Relaxed point defects in CdIn4As4Se (R3m)

Each is one defect in a periodic cell, named by the atoms that it adds and removes. Nearby atoms may have rearranged, and its site needn't be the most stable one. Unless it was free, the lattice is the bulk crystal's, which may come from another functional.

Cd in place of one Se atom (As28Cd8In28Se6, charge -1, atomic moments summing to 0.5 μB), relaxed in r2SCAN:
70
Lattice="-8.6385 -7.4811 0 2.1596 -11.2217 0 0 -2.4937 17.6947" pbc="T T T"
Cd -0.289 -7.118 0.143
Cd -6.8 -11.08 0.232
As -4.304 -14.971 2.524
As -6.481 -18.687 2.583
As -2.166 -11.21 2.581
As -4.333 -7.488 2.591
As -2.152 -3.736 2.596
As -0.059 -7.495 2.705
As -6.497 -11.179 2.782
In -6.462 -16.203 3.438
In -4.298 -12.505 3.443
In 0.008 -12.462 3.448
In -2.202 -8.757 3.533
In -6.478 -8.676 3.538
In -4.313 -4.993 3.454
In -0.022 -5.008 3.535
As -6.471 -16.207 6.107
As -4.314 -12.487 6.116
As 0.014 -12.454 6.108
As -4.302 -4.989 6.125
As -6.476 -8.708 6.18
As -2.18 -8.741 6.181
As -0.014 -5.002 6.176
In -4.302 -17.438 7.009
In -6.469 -13.734 7.006
In -2.129 -13.719 6.976
In -4.321 -10.013 7.019
In 0.016 -9.976 7.001
In -2.161 -6.254 7.048
In 0.006 -2.508 6.988
As -2.12 -13.719 9.626
As 0.024 -2.533 9.628
As -4.307 -17.462 9.65
As -6.468 -13.75 9.657
As -4.309 -10.001 9.674
As 0.01 -9.984 9.658
As -2.136 -6.261 9.703
In -6.461 -18.751 10.473
In -4.27 -14.972 10.496
In -6.456 -11.268 10.523
In -2.133 -11.253 10.542
In -4.309 -7.504 10.529
In -2.13 -3.758 10.523
In 0.035 -7.519 10.617
As -6.442 -18.767 13.098
As -4.284 -15.008 13.122
As -6.44 -11.292 13.176
As -2.138 -11.255 13.209
As -4.302 -7.51 13.181
As -2.088 -3.753 13.178
As 0.156 -7.609 13.27
In -2.104 -16.213 13.957
In -4.281 -12.557 14.028
In 0.063 -12.48 14.042
In -6.47 -8.801 13.98
In -2.101 -8.737 14
In 0.045 -5.095 13.989
In -6.229 -16.416 14.293
Se -2.025 -16.071 16.6
Se -6.512 -8.727 16.625
Se -2.44 -8.689 16.633
Se -0.087 -4.834 16.631
Se -4.49 -12.632 16.678
Se -0.029 -12.182 16.68
Cd -6.503 -16.154 16.99
Cd -4.111 -17.424 17.56
Cd -2.149 -13.579 17.659
Cd 2.055 -13.551 17.671
Cd -4.482 -10.132 17.678
Cd -2.148 -6.214 17.681

Cd in place of one Se atom (As28Cd8In28Se6, charge -3, atomic moments summing to 0.6 μB), loosely relaxed in r2SCAN:
70
Lattice="-8.6385 -7.4811 0 2.1596 -11.2217 0 0 -2.4937 17.6947" pbc="T T T"
As -0.025 -7.391 2.437
As -4.323 -14.868 2.457
As -6.481 -18.649 2.576
As -6.484 -11.191 2.565
As -2.173 -11.191 2.608
As -4.337 -7.441 2.602
As -2.134 -3.704 2.594
In -6.49 -16.108 3.354
In -2.131 -8.675 3.412
In -4.338 -4.923 3.399
In -4.335 -12.45 3.499
In 0.014 -12.439 3.453
In -6.487 -8.713 3.452
In 0.029 -4.985 3.499
As -6.489 -16.192 6.048
As 0.004 -12.458 6.127
As -6.478 -8.716 6.122
As -2.157 -8.728 6.096
As -4.328 -4.972 6.092
As -4.322 -12.465 6.16
As -0.003 -4.977 6.158
In -4.328 -17.44 6.991
In -6.478 -13.74 7.028
In -2.147 -13.726 7.025
In -4.31 -9.97 7.011
In 0.017 -9.966 7.004
In -2.168 -6.249 7.002
In 0.013 -2.483 7.023
As -4.354 -17.466 9.648
As -6.469 -13.772 9.674
As -2.167 -13.744 9.678
As -4.319 -9.994 9.664
As 0.02 -9.999 9.658
As -2.149 -6.291 9.654
As 0.015 -2.51 9.671
In -6.468 -11.285 10.534
In -2.137 -11.245 10.549
In -4.342 -7.492 10.532
In -2.141 -3.797 10.495
In 0.024 -7.536 10.649
In -6.472 -18.743 10.665
In -4.312 -15.012 10.665
As -2.134 -3.807 13.132
As -6.459 -11.284 13.177
As -2.141 -11.239 13.204
As -4.345 -7.486 13.176
As -6.466 -18.48 13.325
As -4.519 -15.097 13.334
As 0.187 -7.645 13.321
In 0.104 -12.522 13.925
In -2.208 -16.176 13.975
In -4.266 -12.578 14.016
In -6.547 -8.779 13.976
In -2.127 -8.693 13.988
In 0.013 -5.119 13.995
In -6.484 -15.868 15.388
Cd -6.612 -18.417 16.52
Se -2.075 -16.218 16.616
Se -0.008 -12.73 16.576
Se -6.474 -8.826 16.629
Se -2.35 -8.666 16.623
Se -4.332 -12.483 16.671
Se 0.096 -5.096 16.652
Cd -4.579 -16.67 17.547
Cd 0.172 -9.059 17.53
Cd -6.404 -14.132 17.633
Cd -2.225 -13.771 17.686
Cd -8.597 -10.177 17.658
Cd -4.348 -10.053 17.693
Cd -2.121 -6.205 17.666

Cd in place of one As atom (As27Cd8In28Se7, charge +1), relaxed in r2SCAN:
70
Lattice="-8.6385 -7.4811 0 2.1596 -11.2217 0 0 -2.4937 17.6947" pbc="T T T"
Cd -6.407 -11.295 0.016
Cd -2.139 -11.276 0.049
Cd 0.043 -7.508 0.025
Cd -4.33 -14.952 0.054
Cd -2.181 -3.75 0.084
Cd -6.454 -18.699 2.616
As -6.492 -11.303 2.609
As -2.388 -11.24 2.645
As -4.162 -7.362 2.589
As -0.126 -7.394 2.624
As -4.439 -15.139 2.655
As -2.153 -3.519 2.679
In -6.255 -8.766 3.234
In -2.186 -8.762 3.545
In -4.288 -4.894 3.526
In -0.072 -4.89 3.53
In -4.443 -12.634 3.558
In -0.213 -12.231 3.64
In -6.721 -16.029 3.693
As -6.509 -8.698 5.974
As -4.345 -12.476 6.193
As -2.18 -8.711 6.19
As -4.331 -4.96 6.177
As -0.012 -4.964 6.174
As -6.524 -16.198 6.285
As -0.046 -12.448 6.254
In -4.308 -17.489 6.995
In -4.366 -9.956 6.98
In -2.162 -6.214 7.034
In 0.023 -2.462 6.992
In -6.499 -13.683 7.09
In -2.19 -13.721 7.099
In -0.05 -9.978 7.122
As -4.33 -17.472 9.664
As -6.488 -13.71 9.731
As -2.176 -13.719 9.741
As -4.328 -9.97 9.658
As -2.162 -6.218 9.688
As 0.008 -2.487 9.662
As -0.019 -9.976 9.757
In -4.312 -7.486 10.525
In -6.476 -18.723 10.559
In -4.326 -14.997 10.556
In -6.47 -11.213 10.555
In -2.177 -11.23 10.585
In -0.009 -7.482 10.561
In -2.142 -3.734 10.557
As -6.474 -18.721 13.225
As -4.315 -14.976 13.218
As -6.468 -11.222 13.217
As -4.287 -7.473 13.185
As 0.011 -7.493 13.212
As -2.15 -3.738 13.233
As -2.152 -11.229 13.259
In -6.462 -16.235 14.042
In -6.433 -8.727 14.008
In 0.018 -5.013 14.031
In -2.148 -16.225 14.061
In -4.312 -12.491 14.064
In 0.022 -12.489 14.113
In -2.139 -8.733 14.063
Se -6.324 -8.692 16.648
Se -6.463 -16.254 16.673
Se -2.162 -16.24 16.704
Se -4.279 -12.493 16.697
Se -2.087 -8.707 16.691
Se 0.033 -5.109 16.677
Se 0.097 -12.546 16.795
Cd -8.398 -10.09 17.381
Cd -4.2 -10.005 17.693

Cd in place of one As atom (As27Cd8In28Se7, charge -1), relaxed in r2SCAN:
70
Lattice="-8.6385 -7.4811 0 2.1596 -11.2217 0 0 -2.4937 17.6947" pbc="T T T"
Cd -2.178 -11.243 0.005
Cd -0.032 -7.54 0.038
Cd -4.258 -14.999 0.054
Cd -6.477 -11.073 0.068
As -6.487 -18.692 2.579
As -2.176 -11.219 2.608
As -4.311 -7.473 2.601
As -0.014 -7.51 2.633
As -2.155 -3.733 2.581
As -4.299 -14.968 2.656
As -6.479 -11.195 2.659
In 0.001 -5.016 3.434
In -6.467 -16.221 3.487
In -4.313 -12.478 3.495
In -0.001 -12.471 3.457
In -6.474 -8.703 3.477
In -2.17 -8.742 3.497
In -4.283 -4.996 3.491
As -6.48 -16.215 6.145
As -0.016 -12.469 6.119
As -6.488 -8.712 6.123
As -2.188 -8.728 6.146
As -4.293 -4.989 6.149
As 0.001 -5.036 6.081
As -4.32 -12.473 6.154
In -0.001 -2.547 6.888
In -4.296 -17.453 7.01
In -6.473 -13.729 7.017
In -2.154 -13.732 7.034
In -4.34 -9.984 7.009
In -0.014 -9.979 6.994
In -2.135 -6.249 7.038
As -0.012 -2.644 9.506
As -4.358 -17.517 9.648
As -0.002 -10.015 9.635
As -2.191 -13.757 9.7
As -6.474 -13.734 9.677
As -4.347 -9.985 9.656
As -2.128 -6.271 9.696
In -6.51 -18.92 10.426
In -2.176 -11.238 10.511
In -4.315 -7.494 10.515
In -2.152 -3.77 10.545
In -4.352 -15.049 10.561
In -6.489 -11.242 10.558
In 0.046 -7.549 10.576
Cd -6.454 -18.747 13.088
As -4.44 -15.06 13.241
As 0.026 -14.806 13.203
As -2.401 -11.169 13.161
As -6.527 -11.087 13.219
As -4.128 -7.376 13.161
As 0.155 -7.476 13.253
In -2.131 -16.106 13.985
In -4.486 -12.532 14.005
In -0.186 -12.229 13.981
In -2.051 -8.689 13.998
In -6.299 -8.504 14.026
In -0.017 -4.935 14.007
In -6.489 -16.38 14.418
Se -2.157 -16.207 16.641
Se -4.315 -12.457 16.647
Se -0.044 -12.474 16.643
Se -2.122 -8.721 16.646
Se -6.418 -8.727 16.689
Se -0.006 -4.948 16.658
Se -6.47 -16.136 16.991
Cd -6.477 -21.144 17.656
Cd -4.269 -9.97 17.69
Cd -2.152 -6.227 17.666

Cd in place of one As atom (As27Cd8In28Se7, charge -3), relaxed in r2SCAN:
70
Lattice="-8.6385 -7.4811 0 2.1596 -11.2217 0 0 -2.4937 17.6947" pbc="T T T"
Cd -4.364 -14.973 0.009
Cd 2.138 -11.192 0.034
Cd -6.507 -11.135 0.047
Cd -4.257 -7.48 0.037
Cd -2.233 -11.281 0.052
As -6.493 -18.701 2.65
As -4.333 -14.956 2.632
As -4.322 -7.47 2.645
As -0.015 -7.489 2.603
As -2.156 -3.724 2.583
As -6.499 -11.193 2.658
As -2.202 -11.237 2.663
In -6.486 -16.21 3.502
In -4.35 -12.482 3.53
In -0.012 -12.477 3.502
In -6.479 -8.717 3.532
In -2.165 -8.734 3.493
In -4.303 -4.972 3.472
In -0.011 -5.01 3.476
As -2.188 -8.721 6.14
As -4.284 -4.952 6.122
As -0.004 -5.019 6.128
As -6.477 -16.213 6.154
As -4.337 -12.47 6.183
As 0.003 -12.459 6.155
As -6.488 -8.714 6.179
In -4.266 -17.427 7.019
In -0.021 -9.96 7.026
In 0 -2.54 7.022
In -6.482 -13.741 7.059
In -2.147 -13.703 7.052
In -4.325 -9.98 7.06
In -2.158 -6.244 7.052
As -4.302 -17.446 9.633
As 0.008 -9.974 9.639
As 0.001 -2.51 9.638
As -6.465 -13.732 9.699
As -2.146 -13.696 9.692
As -4.321 -9.988 9.703
As -2.158 -6.246 9.699
In -6.452 -18.718 10.614
In -4.283 -14.985 10.591
In -6.491 -11.237 10.582
In -2.125 -11.206 10.603
In -4.331 -7.491 10.587
In 0.015 -7.51 10.592
In -2.136 -3.748 10.576
Cd -6.488 -18.621 13.247
As -0.149 -14.99 13.222
As -4.251 -14.88 13.235
As -6.464 -11.284 13.226
As -4.329 -7.638 13.236
As 0.061 -7.37 13.236
As -2.109 -11.194 13.251
In -2.22 -16.373 13.986
In -4.255 -12.417 14.015
In -2.057 -8.692 13.976
In -0.079 -4.906 13.97
In -6.409 -16.165 14.081
In 0.09 -12.509 14.107
In -6.591 -8.796 14.1
Se -2.198 -16.244 16.666
Se -4.325 -12.45 16.688
Se -2.131 -8.714 16.661
Se -0.023 -4.935 16.657
Se -6.482 -16.098 16.799
Se -0.095 -12.519 16.814
Se -6.432 -8.77 16.809
Cd 0.026 -9.984 17.672
Cd -2.159 -6.219 17.658

Cd in place of one As atom (As27Cd8In28Se7, charge +2, atomic moments summing to 0.5 μB), relaxed in r2SCAN:
70
Lattice="-8.6385 -7.4811 0 2.1596 -11.2217 0 0 -2.4937 17.6947" pbc="T T T"
Cd -2.176 -11.291 0.025
Cd -6.408 -11.234 0.014
Cd -4.24 -7.532 0.015
Cd 0.042 -7.441 0.004
Cd -2.197 -3.773 0.021
As -4.321 -15.006 2.606
As -6.529 -11.25 2.614
As -2.309 -11.212 2.624
As -4.202 -7.413 2.61
As -0.049 -7.435 2.615
As -2.149 -3.687 2.625
Cd -6.474 -18.7 2.697
In -6.23 -8.788 3.496
In -4.416 -12.506 3.554
In -0.274 -12.482 3.589
In -2.145 -8.746 3.561
In -4.292 -4.956 3.55
In -0.039 -4.94 3.573
In -6.526 -15.833 3.675
As -6.49 -8.72 6.137
As -6.494 -16.215 6.245
As -4.34 -12.472 6.191
As -0.012 -12.457 6.2
As -2.181 -8.718 6.196
As -4.318 -4.968 6.187
As -0.014 -4.992 6.202
In -4.289 -17.472 7.043
In -4.329 -9.984 7.048
In 0.007 -2.501 7.037
In -6.485 -13.697 7.095
In -2.178 -13.718 7.073
In -0.039 -9.977 7.078
In -2.17 -6.237 7.069
As -4.323 -17.465 9.691
As -6.482 -13.719 9.73
As -2.162 -13.716 9.714
As -4.323 -9.978 9.699
As -0.003 -9.98 9.718
As -2.167 -6.233 9.713
As 0.002 -2.492 9.688
In -6.471 -18.719 10.558
In -4.311 -14.985 10.553
In -6.474 -11.225 10.561
In -2.157 -11.232 10.562
In -4.318 -7.495 10.554
In -0.005 -7.493 10.557
In -2.147 -3.746 10.557
As -6.472 -18.715 13.225
As -4.311 -14.971 13.208
As -6.474 -11.226 13.223
As -2.164 -11.223 13.223
As -4.3 -7.482 13.211
As 0.004 -7.498 13.212
As -2.152 -3.742 13.226
In -6.462 -16.226 14.028
In -2.149 -16.222 14.042
In -4.309 -12.491 14.043
In 0.003 -12.477 14.044
In -6.447 -8.735 14.028
In 0.014 -5.017 14.023
In -2.144 -8.742 14.053
Se -6.47 -16.198 16.666
Se -2.163 -16.238 16.684
Se -4.289 -12.483 16.681
Se -0.03 -12.456 16.727
Se -6.394 -8.714 16.699
Se -2.132 -8.733 16.686
Se 0.01 -5.068 16.695
Cd -8.601 -10.001 17.177
Cd -4.345 -17.428 17.689

Cd in place of one As atom (As27Cd8In28Se7, charge -2, atomic moments summing to 0.6 μB), relaxed in r2SCAN:
70
Lattice="-8.6385 -7.4811 0 2.1596 -11.2217 0 0 -2.4937 17.6947" pbc="T T T"
Cd -6.482 -18.68 0.018
Cd -4.308 -14.995 0.046
Cd -4.248 -7.505 0.029
Cd -0.003 -7.512 0.039
Cd -2.232 -11.285 0.057
Cd -6.492 -11.117 0.068
As -6.487 -18.7 2.635
As -4.316 -7.473 2.634
As -0.013 -7.496 2.644
As -2.151 -3.729 2.586
As -4.316 -14.956 2.657
As -6.486 -11.199 2.668
As -2.192 -11.228 2.66
In -6.473 -16.216 3.505
In -4.332 -12.479 3.538
In -0.006 -12.477 3.49
In -6.473 -8.715 3.518
In -2.171 -8.734 3.51
In -4.29 -4.981 3.481
In -0.004 -5.007 3.474
As -0.004 -12.465 6.146
As -4.282 -4.965 6.133
As 0 -5.023 6.122
As -6.476 -16.212 6.159
As -4.329 -12.471 6.191
As -6.484 -8.715 6.162
As -2.192 -8.717 6.153
In -4.272 -17.436 7.005
In -0.022 -9.966 7.003
In 0.003 -2.541 6.974
In -6.479 -13.735 7.056
In -2.147 -13.717 7.054
In -4.328 -9.979 7.053
In -2.147 -6.24 7.059
As -4.316 -17.469 9.623
As -0.01 -9.984 9.623
As -0.002 -2.538 9.587
As -6.474 -13.721 9.706
As -2.167 -13.723 9.706
As -4.33 -9.979 9.698
As -2.141 -6.238 9.712
In -6.478 -18.765 10.516
In -4.32 -15.017 10.573
In -6.497 -11.222 10.582
In -2.146 -11.222 10.566
In -4.319 -7.481 10.559
In 0.025 -7.528 10.58
In -2.133 -3.735 10.573
Cd -6.491 -18.721 13.148
As -4.351 -15.014 13.238
As -0.033 -14.867 13.232
As -6.495 -11.155 13.237
As -2.279 -11.212 13.219
As -4.225 -7.497 13.21
As 0.09 -7.431 13.243
In -2.134 -16.227 13.991
In -4.404 -12.514 14
In -2.067 -8.716 13.992
In -0.032 -4.923 13.995
In -0.07 -12.329 14.131
In -6.443 -8.602 14.111
In -6.482 -16.285 14.257
Se -2.175 -16.235 16.661
Se -4.325 -12.474 16.668
Se -2.123 -8.731 16.659
Se -0.011 -4.955 16.665
Se -0.082 -12.512 16.799
Se -6.415 -8.764 16.792
Se -6.475 -16.136 16.892
Cd -2.154 -6.234 17.667

Cd in place of one In atom (As28Cd8In27Se7, charge -1), relaxed in r2SCAN:
70
Lattice="-8.6385 -7.4811 0 2.1596 -11.2217 0 0 -2.4937 17.6947" pbc="T T T"
Cd -4.348 -14.949 0.006
Cd -6.479 -11.238 0.004
Cd 0.014 -7.467 0.007
As -6.483 -18.694 2.602
As -4.318 -14.961 2.617
As -6.484 -11.208 2.616
As -2.166 -11.22 2.604
As -4.324 -7.476 2.604
As -0.013 -7.482 2.618
As -2.161 -3.737 2.604
In -6.475 -16.211 3.477
In -4.319 -12.475 3.477
In 0.006 -12.473 3.47
In -6.477 -8.726 3.48
In -2.162 -8.739 3.481
In -4.312 -4.994 3.479
In 0.006 -4.995 3.476
As -6.483 -16.205 6.142
As -4.325 -12.462 6.142
As 0 -12.461 6.134
As -6.484 -8.72 6.143
As -2.166 -8.728 6.144
As -4.325 -4.983 6.142
As -0.005 -4.988 6.14
In -4.317 -17.458 7.025
In -6.475 -13.72 7.022
In -2.152 -13.715 7.008
In -4.319 -9.979 7.019
In 0.005 -9.979 7.019
In -2.161 -6.24 7.012
In 0.004 -2.502 7.009
As -4.333 -17.447 9.679
As -6.48 -13.724 9.676
As -2.157 -13.707 9.662
As -4.326 -9.973 9.677
As 0.004 -9.966 9.674
As -2.172 -6.234 9.665
As 0 -2.498 9.663
In -6.476 -11.239 10.549
In -2.148 -11.222 10.544
In -4.326 -7.483 10.547
In -2.155 -3.747 10.54
In -6.478 -18.725 10.569
In -4.299 -14.959 10.572
In -0.008 -7.48 10.569
As -6.484 -18.689 13.201
As -4.333 -14.96 13.205
As -6.467 -11.238 13.206
As -2.146 -11.193 13.202
As -4.347 -7.477 13.205
As 0.007 -7.481 13.202
As -2.164 -3.741 13.198
In -2.177 -16.196 14.018
In -4.278 -12.494 14.015
In 0.03 -12.472 14.013
In -6.512 -8.745 14.016
In -2.149 -8.692 14.019
In -0.001 -5.013 14.014
Cd -6.478 -16.215 14.073
Se -6.487 -16.203 16.727
Se -2.167 -16.211 16.665
Se -4.324 -12.463 16.663
Se -0.011 -12.461 16.662
Se -6.482 -8.72 16.664
Se -2.163 -8.725 16.666
Se -0.001 -4.98 16.663
Cd -2.165 -13.716 17.685
Cd 2.154 -13.708 17.683
Cd -4.323 -9.972 17.686
Cd -2.159 -6.231 17.685

In in place of one Se atom (As28Cd7In29Se6, charge +1), loosely relaxed in r2SCAN:
70
Lattice="-8.6385 -7.4811 0 2.1596 -11.2217 0 0 -2.4937 17.6947" pbc="T T T"
Cd -0.53 -7.751 0.148
Cd -6.488 -10.584 0.157
In -6.762 -13.545 0.826
As -4.43 -14.9 2.273
As -4.403 -7.459 2.547
As -6.544 -18.684 2.561
As -2.21 -11.182 2.562
As -2.242 -3.669 2.569
As -6.54 -11.161 2.702
As -0.106 -7.472 2.714
In -6.468 -16.211 3.436
In -4.31 -12.497 3.448
In -4.39 -4.961 3.382
In -0.055 -12.418 3.491
In -2.311 -8.745 3.542
In -6.546 -8.618 3.546
In -0.147 -4.924 3.543
As -6.475 -16.201 6.087
As -4.344 -12.486 6.1
As -0.02 -12.451 6.132
As -4.349 -4.967 6.067
As -6.491 -8.717 6.165
As -2.184 -8.724 6.168
As -0.026 -4.975 6.166
In -4.312 -17.444 7.003
In -6.491 -13.737 7
In -2.167 -13.721 6.996
In -4.325 -10.009 7.002
In 0.014 -9.966 6.994
In -2.186 -6.233 7.022
In -0.016 -2.48 7.019
As -4.275 -17.473 9.641
As -6.451 -13.751 9.647
As -2.131 -13.751 9.644
As -4.287 -10.005 9.647
As 0.037 -9.99 9.646
As -2.083 -6.284 9.694
As 0.034 -2.497 9.659
In -6.431 -18.71 10.526
In -4.284 -15.002 10.524
In -6.439 -11.263 10.484
In -2.111 -11.262 10.495
In -4.268 -7.512 10.511
In -2.109 -3.78 10.49
In 0.105 -7.554 10.645
As -6.405 -11.29 13.133
As -2.031 -3.782 13.143
As -6.385 -18.653 13.175
As -4.305 -15.042 13.177
As -2.082 -11.257 13.155
As -4.246 -7.509 13.167
As 0.287 -7.668 13.354
In -2.066 -16.197 13.905
In -4.23 -12.551 13.915
In 0.132 -12.496 13.913
In -6.435 -8.806 13.911
In -2.036 -8.743 13.939
In 0.106 -5.129 13.934
In -6.094 -16.42 14.687
Se -2.11 -16.187 16.567
Se -4.285 -12.46 16.598
Se -0.007 -12.477 16.593
Se -6.51 -8.754 16.573
Se -2.223 -8.692 16.615
Se -0.04 -4.945 16.602
Cd -4.468 -17.347 17.096
Cd -4.369 -9.95 17.63
Cd -2.158 -13.752 17.651
Cd 2.142 -13.673 17.654
Cd -2.16 -6.216 17.672

In in place of one Se atom (As28Cd7In29Se6, charge +3), relaxed in r2SCAN:
70
Lattice="-8.6385 -7.4811 0 2.1596 -11.2217 0 0 -2.4937 17.6947" pbc="T T T"
Cd -3.856 -15.248 0.114
Cd -6.476 -10.653 0.131
Cd -0.475 -7.732 0.12
In -6.475 -13.701 0.853
As -6.486 -18.747 2.582
As -2.117 -11.194 2.582
As -4.323 -7.48 2.555
As -2.198 -3.715 2.585
As -4.334 -14.95 2.654
As -6.476 -11.239 2.659
As 0.025 -7.457 2.655
In -6.466 -16.314 3.524
In 0.004 -12.477 3.518
In -4.22 -12.426 3.527
In -6.46 -8.671 3.524
In -2.205 -8.744 3.515
In -4.264 -5.039 3.522
In -0.079 -4.938 3.535
As -6.479 -16.211 6.147
As -4.318 -12.464 6.147
As -0.003 -12.466 6.145
As -6.48 -8.737 6.147
As -2.149 -8.716 6.141
As -4.337 -4.985 6.149
As -0.003 -4.987 6.154
In -4.32 -17.475 7.003
In -6.47 -13.725 6.984
In -2.151 -13.719 6.996
In -4.301 -9.976 6.986
In 0.01 -9.986 6.998
In -2.164 -6.232 6.994
In -0.004 -2.501 6.994
As -6.477 -13.722 9.636
As -2.15 -13.712 9.641
As -4.316 -9.976 9.629
As 0.002 -9.972 9.647
As -2.174 -6.227 9.639
As -0.002 -2.511 9.639
As -4.322 -17.459 9.652
In -6.475 -18.732 10.458
In -4.3 -14.967 10.462
In -6.464 -11.233 10.459
In -2.154 -11.226 10.468
In -4.314 -7.498 10.467
In -0.007 -7.481 10.457
In -2.155 -3.751 10.491
As -6.481 -11.198 13.125
As -2.178 -11.232 13.133
As -4.297 -7.49 13.133
As -6.486 -18.756 13.152
As -4.272 -14.941 13.157
As -0.04 -7.449 13.156
As -2.163 -3.741 13.155
In -6.471 -16.221 13.564
In -2.128 -16.253 13.972
In -4.344 -12.45 13.968
In -0.039 -12.484 13.969
In -2.157 -8.773 13.974
In -6.433 -8.724 13.967
In 0.026 -4.956 13.965
Se -2.13 -16.19 16.616
Se -4.274 -12.462 16.614
Se -0.017 -12.492 16.613
Se -6.525 -8.779 16.612
Se -2.204 -8.681 16.621
Se -0.029 -4.959 16.61
Cd -4.337 -9.972 17.644
Cd -2.161 -13.739 17.692
Cd 2.108 -13.704 17.692
Cd -2.136 -6.208 17.692

In in place of one Se atom (As28Cd7In29Se6, charge -1), loosely relaxed in r2SCAN:
70
Lattice="-8.6385 -7.4811 0 2.1596 -11.2217 0 0 -2.4937 17.6947" pbc="T T T"
Cd -0.232 -7.06 0.017
Cd -2.09 -3.779 0.005
Cd -6.734 -11.057 0.282
As -6.452 -18.713 2.58
As -4.227 -15.024 2.599
As -2.133 -11.239 2.579
As -4.3 -7.519 2.59
As -0.012 -7.516 2.609
As -2.114 -3.773 2.61
As -6.456 -11.219 2.821
In -6.433 -16.217 3.427
In 0.038 -12.493 3.442
In -4.246 -12.55 3.462
In -2.147 -8.776 3.495
In -6.45 -8.697 3.543
In 0.01 -5.06 3.529
In -4.259 -5.039 3.494
As -6.474 -16.208 6.1
As -4.298 -12.483 6.132
As 0.018 -12.471 6.107
As -6.47 -8.711 6.185
As -2.162 -8.741 6.153
As -4.29 -5.001 6.152
As -0.001 -5.017 6.173
In -4.306 -17.437 7.007
In -6.452 -13.736 7.008
In -2.127 -13.728 6.995
In -4.306 -10.004 7.015
In 0.018 -9.989 6.991
In -2.152 -6.261 7.045
In 0.011 -2.52 6.983
As -4.33 -17.446 9.649
As -2.15 -13.713 9.65
As -0.008 -9.981 9.648
As 0.007 -2.523 9.628
As -6.477 -13.732 9.663
As -4.322 -9.986 9.672
As -2.175 -6.237 9.686
In -6.476 -18.741 10.473
In -4.298 -14.968 10.541
In -6.472 -11.248 10.533
In -2.152 -11.24 10.547
In -4.338 -7.491 10.525
In -0.007 -7.495 10.539
In -2.148 -3.74 10.531
As -6.489 -18.763 13.099
As -4.382 -15.032 13.171
As -2.182 -11.255 13.213
As -6.476 -11.25 13.193
As -4.356 -7.485 13.175
As 0.023 -7.541 13.173
As -2.151 -3.743 13.185
In -2.168 -16.203 13.991
In -4.333 -12.562 14.023
In 0.021 -12.477 14.049
In -6.504 -8.757 14.035
In -2.172 -8.73 13.983
In 0.004 -5.053 13.992
In -6.497 -16.373 14.203
Se -1.912 -16.082 16.615
Se -2.467 -8.708 16.613
Se -0.036 -4.868 16.643
Se -4.461 -12.654 16.681
Se 0.003 -12.189 16.681
Se -6.49 -8.653 16.67
In -6.364 -16.161 16.927
Cd -4.048 -17.287 17.655
Cd -2.106 -13.605 17.659
Cd 2.099 -13.566 17.66
Cd -4.505 -10.142 17.677

In in place of one Se atom (As28Cd7In29Se6, charge -3), relaxed in r2SCAN:
70
Lattice="-8.6385 -7.4811 0 2.1596 -11.2217 0 0 -2.4937 17.6947" pbc="T T T"
Cd 2.063 -11.078 -0.001
Cd -4.251 -7.402 0.056
As -6.491 -18.661 2.612
As -4.288 -14.995 2.575
As -2.2 -11.232 2.608
As -6.484 -11.145 2.567
As -0.085 -7.528 2.614
As -2.158 -3.743 2.597
As -4.331 -7.468 2.657
In -4.368 -12.501 3.423
In -0.001 -12.47 3.43
In 0.035 -5.012 3.396
In -6.489 -16.162 3.454
In -2.183 -8.755 3.537
In -6.493 -8.724 3.507
In -4.319 -4.976 3.518
As -6.483 -16.197 6.129
As -4.335 -12.469 6.11
As 0.007 -12.458 6.107
As 0.002 -4.992 6.088
As -2.189 -8.753 6.198
As -6.492 -8.697 6.173
As -4.304 -4.981 6.182
In -4.318 -17.436 7.037
In -6.481 -13.715 7.009
In -2.15 -13.699 6.985
In -4.348 -10.001 7.031
In 0.014 -9.981 7.011
In -2.136 -6.245 7.017
In 0.001 -2.516 6.99
As -2.139 -13.686 9.636
As 0.002 -2.504 9.644
As -4.337 -17.438 9.682
As -6.474 -13.724 9.659
As -4.335 -9.98 9.682
As 0.019 -9.958 9.662
As -2.158 -6.243 9.665
In -6.483 -11.25 10.547
In -2.135 -11.206 10.534
In -4.327 -7.479 10.54
In -2.152 -3.751 10.521
In -6.476 -18.732 10.577
In -4.281 -14.942 10.554
In 0.007 -7.477 10.596
As -6.468 -18.638 13.204
As -4.335 -14.969 13.179
As -6.461 -11.252 13.187
As -2.121 -11.185 13.177
As -4.334 -7.477 13.189
As 0.086 -7.527 13.221
As -2.137 -3.743 13.163
In -2.156 -16.187 14.014
In -4.251 -12.487 14.009
In 0.055 -12.472 14.011
In -6.51 -8.753 14.006
In -2.127 -8.681 14.028
In 0.009 -5.037 14.029
In -6.387 -16.208 14.473
Se -2.105 -16.351 16.635
Se -0.189 -12.63 16.628
Se -4.192 -12.322 16.631
Se -6.46 -8.897 16.63
Se -0.019 -4.809 16.647
Se -2.176 -8.685 16.651
In -6.544 -16.131 17.168
Cd -6.418 -13.53 17.538
Cd -4.36 -17.597 17.564
Cd -0.036 -10.145 17.612
Cd -2.317 -13.919 17.692
Cd -2.042 -6.218 17.67
